Relaxed structures: amorphous Si62Zr22Ca16 oxide

A learned potential made each cell by melting and quenching, and DFT then relaxed it at 0 K.

A cell of the glass, with its volume free (Ca6O66Si22Zr8), relaxed in r2SCAN+rVV10:
102
Lattice="11.2933 0 0 0 11.2933 0 0 0 11.2933" pbc="T T T"
O 2.272 1.1 0.115
O 11.114 10.803 0.148
O 5.62 4.307 0.28
Si 6.998 3.434 0.393
O 6.655 1.9 0.641
O 9.185 6.08 0.587
Si 2.745 2.542 0.675
O 6.539 10.567 0.714
Si 7.505 0.533 0.975
O 1.521 3.463 1.174
O 10.192 3.747 1.43
Zr 1.204 11.078 1.571
O 7.658 4.224 1.656
Si 9.14 4.932 1.703
O 5.965 7.806 1.694
O 3.854 2.379 1.818
Si 0.216 3.037 2.048
O 3.043 10.443 2.124
O 0.267 1.419 2.214
O 8.305 0.686 2.32
Ca 5.372 5.452 2.718
Si 6.27 8.501 3.113
O 0.439 10.037 3.126
O 9.307 5.611 3.17
O 7.525 9.435 3.305
Ca 9.469 10.457 3.279
Si 4.118 2.039 3.371
O 0.292 3.656 3.506
Si 3.833 10.441 3.508
O 4.759 0.529 3.592
O 5.316 3.082 3.717
O 3.461 5.429 3.686
O 4.951 9.294 3.727
O 2.746 2.005 4.187
O 6.368 7.202 4.173
O 1.657 7.326 4.337
O 7.397 4.376 4.397
Si 8.793 5.166 4.635
Si 2.444 5.95 4.775
O 2.795 10.383 4.786
Zr 0.908 9.069 4.898
Ca 6.643 11.045 4.907
Si 6.376 3.219 4.969
Si 0.164 3.839 5.082
O 10.213 8.756 5.22
O 7.154 1.893 5.314
O 9.897 4.273 5.411
O 1.281 4.936 5.405
O 8.447 6.41 5.595
Si 7.101 7.329 5.644
O 8.922 11.007 5.55
Zr 1.701 1.022 5.653
O 0.229 2.413 5.857
O 7.577 8.845 5.935
O 5.523 3.951 6.128
Si 9.085 9.5 6.115
O 3.207 6.315 6.216
O 0.678 10.687 6.239
Ca 8.972 1.759 6.664
O 6.162 6.81 6.822
O 5.39 10.801 6.826
O 1.679 8.359 6.927
O 2.892 1.085 7.117
Ca 3.382 9.962 7.174
Si 2.382 6.969 7.426
Zr 6.22 4.989 7.616
O 7.599 3.394 7.716
O 9.335 9.389 7.724
O 7.439 0.593 8.138
O 1.278 6.016 8.139
Si 5.888 0.031 8.259
Ca 0.308 9.638 8.409
O 10.001 3.357 8.631
O 3.456 7.406 8.599
O 8.211 5.531 8.744
O 1.302 2.579 8.917
Si 8.513 3.939 8.92
O 4.928 4.521 8.984
O 2.205 10.645 9.037
O 10.222 0.158 9.09
O 4.824 0.942 9.06
Zr 2.807 1.165 9.182
O 6.263 9.996 9.231
Zr 8.364 10.409 9.211
O 10.517 7.196 9.416
Si 0.044 3.242 9.613
Si 0.536 6.279 9.574
O 0.245 4.775 10.163
Zr 8.591 6.973 10.235
Si 3.213 7.32 10.234
O 6.589 7.069 10.299
O 7.99 3.549 10.408
O 1.584 7.234 10.43
Si 4.425 4.526 10.487
Si 10.29 0.652 10.639
O 8.349 8.941 10.575
O 3.432 3.24 10.662
O 10.823 2.17 10.77
O 3.713 5.903 10.884
O 4.003 8.544 10.883
O 8.667 0.473 10.987
Zr 6.002 8.803 11.092

A cell of the glass, with its volume free (Ca5O65Si22Zr8), relaxed in r2SCAN+rVV10:
100
Lattice="11.3422 0 0 0 11.3422 0 0 0 11.3422" pbc="T T T"
O 1.309 0.869 0.086
O 7.736 2.321 0.068
O 5.847 4.093 0.162
O 7.872 5.912 0.203
Si 6.173 2.515 0.297
Si 2.561 4.149 0.263
O 5.343 6.727 0.266
O 9.399 9.85 0.395
O 0.343 8.557 0.606
Si 6.331 5.576 0.698
O 2.191 5.692 0.676
O 5.341 10.842 0.653
Si 9.303 6.169 0.93
Ca 9.567 2.828 1.26
O 2.543 10.025 1.348
Si 10.293 8.934 1.401
O 3.133 3.411 1.629
O 5.663 1.841 1.731
O 9.415 7.609 1.684
Si 5.519 0.23 2.111
O 9.4 5.041 2.102
O 6.435 5.203 2.327
O 2.107 1.026 2.648
Si 2.697 10.842 2.717
O 10.758 9.69 2.753
Si 2.744 2.47 2.938
O 6.827 11.059 2.861
O 4.273 11.085 3.026
O 8.564 2.827 3.252
Zr 5.021 4.219 3.565
O 4.062 2.482 3.836
O 1.619 3.31 3.776
Zr 8.104 5.02 3.769
O 1.883 10.004 3.834
Si 0.45 9.236 3.95
O 3.811 5.477 4.147
O 0.514 7.634 4.062
O 10.847 1.916 4.187
O 7.557 6.982 4.169
O 8.858 0.262 4.291
Si 9.225 1.837 4.348
Ca 1.697 5.741 4.394
Si 7.318 11.069 4.418
O 6.549 4.033 4.869
O 7.26 9.526 4.915
Si 0.614 2.809 4.976
O 6.532 0.819 5.312
O 9.225 5.41 5.313
Si 7.241 7.978 5.364
O 11.153 9.756 5.372
O 0.11 4.218 5.528
O 8.786 2.479 5.763
Ca 10.565 7.269 5.991
O 5.864 7.565 6.145
O 1.221 1.926 6.211
Zr 6.683 2.5 6.481
O 1.62 6.643 6.621
O 8.405 7.831 6.636
Zr 9.575 4.146 6.833
Si 0.417 10.035 6.873
O 2.044 9.943 7.035
O 4.878 2.759 7.302
O 11.175 0.099 7.4
Si 0.411 1.611 7.609
O 2.057 4.234 7.621
Si 5.423 7.155 7.649
O 7.834 3.8 7.727
Si 1.085 5.51 7.706
O 10.813 5.535 7.72
O 0.045 8.656 7.674
O 7.455 9.905 7.65
O 10.5 2.6 7.823
O 4.953 5.633 7.855
Zr 2.158 8.199 8.01
O 7.132 1.209 8.065
Si 7.975 8.439 8.113
O 4.199 8.071 8.197
Zr 3.899 4.038 8.358
O 6.706 7.546 8.639
Si 7.241 11.107 8.686
O 1.269 1.765 8.993
O 1.496 6.299 9.092
O 9.049 8.657 9.311
Ca 8.704 2.288 9.359
O 5.953 10.646 9.568
O 8.599 11.19 9.625
O 11.179 10.305 9.912
O 2.227 8.454 10.078
Si 9.628 10.005 10.123
O 3.479 10.873 10.147
O 3.507 4.042 10.315
Si 4.908 0.122 10.533
O 5.239 1.709 10.519
Si 0.675 2.032 10.524
Ca 4.722 8.465 10.519
O 10.436 2.1 10.677
Zr 1.004 6.865 10.976
Zr 1.625 10.324 10.959
O 1.154 3.462 11.182
O 10.542 6.054 11.231

A cell of the glass, with its volume free (Ca6O64Si22Zr7), relaxed in r2SCAN+rVV10:
99
Lattice="11.2205 0 0 0 11.2205 0 0 0 11.2205" pbc="T T T"
O 3.467 9.516 0.038
Ca 2.568 7.425 0.348
Si 7.244 7.166 0.363
O 2.241 4.996 0.52
Si 10.28 6.394 0.622
O 9.126 2.979 0.777
O 7.505 0.976 0.948
Si 7.54 2.6 0.931
O 8.769 6.873 0.937
Si 10.583 3.48 1.207
O 0.12 7.509 1.155
O 3.112 0.958 1.377
O 9.834 9.736 1.422
O 1.266 9.901 1.363
O 10.429 5.071 1.58
O 6.43 6.771 1.743
Si -0.001 9.025 1.838
Si 3.015 4.827 1.948
O 3.844 6.253 2.023
O 4.021 3.618 2.07
Zr 8.448 10.924 2.19
O 6.977 3.322 2.267
O 0.072 2.666 2.384
O 5.178 1.271 2.845
Si 5.26 6.524 2.823
Si 3.691 0.569 2.85
O 7.086 9.826 2.998
O 1.847 4.878 3.073
Ca 8.257 5.617 3.086
O 4.027 10.238 3.165
O 0.143 8.739 3.417
O 9.472 0.756 3.52
Zr 5.335 3.105 3.532
O 5.78 5.262 3.708
O 9.269 3.671 3.944
O 9.057 7.436 3.933
O 5.06 7.706 3.863
O 2.705 1.149 4.009
Zr 10.646 2.169 4.19
Zr 5.592 9.642 4.231
Si 10.268 8.237 4.522
Si 2.082 4.435 4.61
O 3.61 3.95 4.809
O 1.186 3.145 5.107
O 7.192 2.492 5.212
O 4.889 1.883 5.346
Si 8.396 3.61 5.345
O 9.9 9.668 5.296
O 1.754 5.664 5.577
O 6.549 11.078 5.562
O 7.791 5.018 5.682
O 11.074 7.446 5.697
Zr 2.937 2.042 5.882
Ca 5.845 6.06 5.907
Si 6.276 1.366 6.049
O 6.366 8.386 5.999
O 4.096 9.642 6.065
O 10.926 0.723 6.248
O 9.612 2.844 6.153
O 1.284 9.818 6.182
Si 10.947 10.264 6.428
Si 0.695 6.381 6.533
Si 2.719 10.128 6.885
Si 5.187 8.782 7.046
O 2.812 0.475 7.111
Ca 7.941 9.969 7.095
Si 9.873 1.614 7.266
O 10.832 5.501 7.341
O 4.354 7.354 7.296
O 8.552 0.803 7.471
O 6.027 1.596 7.626
O 3.511 3.041 7.563
O 1.583 7.165 7.662
O 10.296 9.748 7.793
O 2.934 9.231 8.232
Si 3.04 7.57 8.327
O 5.865 9.548 8.252
O 10.666 2.379 8.425
O 5.913 4.343 8.718
Zr 4.861 2.615 8.835
Zr 10.588 4.332 8.934
Ca 10.96 8.018 8.984
O 8.588 4.372 9.189
O 1.426 4.561 9.174
O 3.357 6.894 9.688
Si 7.109 4.521 9.799
O 4.556 1.003 10.228
O 10.543 6.1 10.288
O 1.127 8.901 10.258
Ca 5.438 10.03 10.393
O 1.916 0.312 10.455
O 6.943 5.952 10.543
O 2.898 2.785 10.555
Si 1.762 3.943 10.578
O 6.794 3.238 10.824
Si 3.152 1.212 11.016
O 0.268 3.394 11.056
O 7.003 8.624 11.072
Si 1.943 10.015 11.062

A cell of the glass, with its volume free (Ca6O66Si22Zr8), relaxed in r2SCAN+rVV10:
102
Lattice="11.4322 0 0 0 11.4322 0 0 0 11.4322" pbc="T T T"
O 5.617 8.013 0.129
O 3.412 5.441 0.393
Si 2.047 6.289 0.596
Zr 9.451 9.421 0.95
Si 6.913 0.301 1.046
O 7.366 10.103 1.13
O 0.869 5.389 1.201
Zr 5.165 9.66 1.231
Zr 10.867 3.912 1.386
O 8.001 1.316 1.625
O 9.448 5.216 1.763
O 2.437 7.346 1.784
O 5.54 0.096 1.92
O 10.501 2.059 1.963
O 9.869 10.909 2.195
Si 9.386 0.996 2.412
O 10.194 8.222 2.573
O 4.36 8.728 2.916
O 7.132 5.957 2.955
Si 8.63 5.361 3.138
O 4.498 6.1 3.097
Si 3.454 7.363 3.098
Ca 0.567 6.492 3.319
O 0.272 4.112 3.46
O 8.619 3.906 3.849
O 8.938 1.147 3.987
Si 5.844 5.786 3.96
O 9.476 6.322 4.163
Si 9.813 7.975 4.151
O 2.462 7.248 4.342
O 5.86 4.238 4.504
O 8.565 8.806 4.707
Si 0.492 3.272 4.8
O 11.266 1.793 4.873
O 11.119 7.85 5.118
Ca 5.282 9.039 5.126
Ca 4.303 2.745 5.226
O 5.963 6.793 5.214
Si 9.867 1.029 5.291
O 2.102 3.193 5.264
Zr 7.589 3.524 5.473
O 6.794 10.897 5.622
O 6.285 2.063 6.025
O 3.267 9.522 5.986
O 0.25 4.252 6.138
O 9.787 11.072 6.054
O 4.364 0.472 6.249
O 9.133 2.157 6.354
Ca 1.591 8.08 6.388
Si 6.028 0.546 6.53
O 7.923 5.124 6.46
Zr 8.249 9.606 6.535
Si 1.927 4.149 6.706
O 3.759 4.302 6.775
Ca 10.139 5.899 6.782
O 6.483 8.746 6.947
Si 3.363 10.762 6.971
O 2.018 5.799 7.138
O 1.877 11.395 7.201
Zr 6.691 6.736 7.28
O 8.713 7.578 7.283
O 11.321 1.565 7.534
O 4.468 7.001 7.525
Si 3.622 5.663 7.694
Si 9.843 2.088 7.861
O 6.392 0.369 8.084
O 1.84 3.238 8.054
Si 0.778 0.426 8.28
O 9.797 3.61 8.352
O 4.082 10.399 8.371
O 11.164 7.256 8.469
O 6.212 5.129 8.556
O 8.844 9.808 8.606
O 1.826 8.705 8.785
O 9.159 1.046 8.874
O 11.193 10.762 8.85
O 3.937 1.796 9.005
Si 2.462 2.381 9.279
O 3.523 5.387 9.286
O 7.005 7.604 9.305
Zr 9.256 7.77 9.312
Si 9.654 10.998 9.372
O 9.196 5.774 9.516
Ca 3.955 8.443 9.458
Zr 5.098 0.304 9.621
O 1.472 1.135 9.566
Si 0.687 7.948 9.626
Si 9.296 4.201 9.809
Si 6.503 4.553 10.029
O 7.81 3.587 10.083
O 2.555 3.313 10.609
O 5.179 3.784 10.618
Si 3.715 4.453 10.595
O 10.865 8.503 10.592
O 1.628 7.06 10.681
O 10.373 3.753 10.906
Si 6.899 7.298 10.908
O 9.513 10.833 10.946
O 6.511 0.68 10.969
O 4.331 10.287 10.995
O 6.761 5.717 11.146
O 8.364 7.896 11.358

A cell of the glass, with its volume free (Ca5O65Si22Zr8), relaxed in r2SCAN+rVV10:
100
Lattice="11.0962 0 0 0 11.0962 0 0 0 11.0962" pbc="T T T"
O 3.432 4.695 0.17
Si 8.57 8.695 0.22
Si 1.066 9.534 0.204
O 0.072 10.8 0.498
O 11.037 2.343 0.745
O 7.145 9.293 0.707
O 7.849 5.029 1.297
O 3.433 2.241 1.352
Zr 3.441 6.17 1.436
O 5.516 6.553 1.482
O 9.576 8.533 1.507
O 1.358 8.688 1.505
O 5.419 0.468 1.626
Ca 5.008 9.386 1.7
Si 6.884 5.971 2.173
Si 4.357 1.372 2.39
Si 0.057 2.558 2.374
O 1.743 6.581 2.513
O 7.533 7.374 2.693
O 0.522 4.027 2.787
O 1.068 1.416 2.893
O 9.658 2.177 2.864
O 3.767 4.927 2.941
Si 9.098 7.787 2.885
O 3.375 0.269 3.131
Si 1.641 8.27 3.073
O 9.911 6.453 3.193
O 3.358 8.364 3.269
O 4.892 2.405 3.516
O 7.374 1.059 3.64
O 1.244 9.896 3.567
Si 1.857 0.273 3.682
O 6.563 5.298 3.668
Zr 0.472 5.661 3.975
O 5.531 9.516 4.037
Si 8.825 1.624 4.126
O 8.981 8.901 4.062
Zr 7.48 10.304 4.325
O 0.802 7.721 4.395
Zr 4.15 3.916 4.489
Si 4.326 8.575 4.595
O 9.392 0.253 4.788
O 5.04 7.144 4.878
Si 6.309 6.172 5.002
O 8.727 2.851 5.21
O 1.696 0.526 5.285
O 2.231 5.321 5.29
Ca 10.829 9.598 5.325
O 0.256 2.662 5.385
O 2.944 2.776 5.539
O 10.333 4.997 5.72
O 5.602 4.926 5.885
O 7.474 6.864 5.905
O 3.429 8.941 5.899
Si 1.617 1.99 6.001
Si 10.045 3.418 5.986
O 7.029 10.379 6.208
Si 2.208 5.627 6.87
O 1.762 7.179 7.131
Si 2.432 8.691 7.195
O 1.174 9.693 7.278
O 9.962 8.184 7.36
Si 5.19 5.204 7.47
Si 7.434 7.127 7.545
O 1.452 1.942 7.581
O 9.836 2.977 7.568
O 3.638 5.432 7.572
Si 7.624 10.273 7.685
O 9.201 10.849 7.69
O 1.205 4.742 7.786
Ca 10.469 6.071 7.785
O 5.882 6.607 7.916
O 5.572 3.802 8.134
O 7.342 8.681 8.082
O 8.327 6.069 8.361
O 3.329 8.759 8.541
O 7.081 0.384 8.647
Zr 10.596 9.481 8.582
Zr 8.802 1.613 8.809
Zr 0.738 3.148 9.002
O 10.795 1.292 9.475
O 7.602 3.102 9.634
Si 6.074 3.683 9.672
O 10.261 4.493 9.799
O 2.323 2.751 10.081
O 0.567 8.62 10.06
Si 3.584 9.125 10.104
O 9.149 9.541 10.075
O 6.32 5.174 10.202
Ca 5.967 7.48 10.349
O 5.058 9.707 10.295
Zr 8.47 5.185 10.429
O 5.044 2.731 10.48
O 8.274 7.169 10.772
O 2.499 10.146 10.771
Ca 6.578 0.239 10.886
O 8.829 1.081 10.866
O 3.659 7.754 11.049
Si 10.441 1.04 11.084
Si 3.524 3.089 11.086

A cell of the glass, with its volume free (Ca6O66Si22Zr8), relaxed in r2SCAN+rVV10:
102
Lattice="11.4174 0 0 0 11.4174 0 0 0 11.4174" pbc="T T T"
O 4.137 8.079 0.13
O 5.818 3.939 0.153
Zr 0.649 1.131 0.435
Si 6.149 2.352 0.407
O 11.015 5.242 0.406
O 4.768 1.538 0.457
Si 3.961 0.139 0.628
O 2.456 6.131 0.565
O 1.54 8.621 0.608
Zr 1.498 4.479 0.84
Si 10.087 3.996 0.915
Si 2.811 7.65 0.931
Ca 8.495 8.157 0.927
O 0.009 10.785 1.055
O 11.235 2.898 1.283
Si 0.414 9.326 1.574
O 6.865 2.328 1.837
O 10.571 8.423 1.968
Ca 6.734 5.166 2.091
O 3.774 11.004 2.114
O 9.237 4.485 2.236
O 6.848 7.346 2.268
O 2.429 3.883 2.483
O 3.08 7.694 2.552
O 1.3 9.581 3.003
O 1.179 1.157 3.054
O 7.833 9.613 3.054
O 5.04 4.124 3.303
O 4.041 1.877 3.442
Si 3.563 3.491 3.581
Si 7.171 8.155 3.6
O 9.838 2.406 3.688
Si 2.341 8.526 3.712
Zr 2.773 0.257 3.752
Zr 6.269 2.375 3.75
Si 9.209 3.877 3.807
O 9.846 11.039 3.893
O 7.319 0.67 4.043
O 7.603 3.868 4.092
Si 8.246 10.802 4.109
Ca 10.328 8.658 4.28
O 8.339 7.451 4.433
O 5.836 8.542 4.421
O 3.413 9.562 4.441
Zr 11.091 1.092 4.453
O 1.513 7.624 4.735
O 9.976 4.725 4.944
O 3.086 3.64 5.117
O 0.98 10.942 5.256
Si 4.815 9.329 5.357
O 8.263 10.041 5.574
O 5.641 2.074 5.747
O 5.341 10.826 5.663
O 2.857 0.999 5.789
O 11.077 2.174 6.201
O 10.74 7.567 6.155
Si 0.887 7.232 6.257
Ca 8.668 6.471 6.389
O 1.148 5.642 6.464
Si 1.918 11.264 6.549
Si 5.82 0.663 6.604
O 4.479 8.377 6.584
Zr 11.13 4.294 6.667
Zr 3.897 2.77 6.775
O 7.337 0.505 7.075
O 2.96 10.19 7.13
Si 8.358 10.661 7.095
O 1.674 8.161 7.308
O 9.842 11.183 7.373
O 4.412 4.507 7.56
Si 3.251 8.516 7.709
O 4.827 1.022 7.8
O 9.858 5.133 7.764
O 1.19 0.383 7.873
O 7.797 9.595 8.137
Zr 10.798 1.317 8.221
O 3.551 6.996 8.32
O 7.672 6.964 8.341
O 2.869 2.408 8.525
O 0.453 3.328 8.495
Si 3.918 5.529 8.716
O 9.066 2.241 8.75
Ca 3.22 0.154 9.105
Si 7.654 8.338 9.164
O 3.737 9.261 9.165
Si 1.871 3.408 9.281
O 7.341 4.172 9.412
O 2.541 4.879 9.374
Ca 9.263 5.972 9.736
O 5.104 5.659 9.825
Si 8.204 2.865 9.911
O 6.252 8.626 10.012
O 11.194 1.039 10.181
O 8.874 8.249 10.221
Si 4.761 9.041 10.411
Si 6.421 5.043 10.473
O 7.151 1.85 10.642
O 1.716 3.013 10.878
O 4.771 10.56 11.037
O 9.143 3.527 11.111
O 7.424 5.963 11.324
O 2.509 0.41 11.358
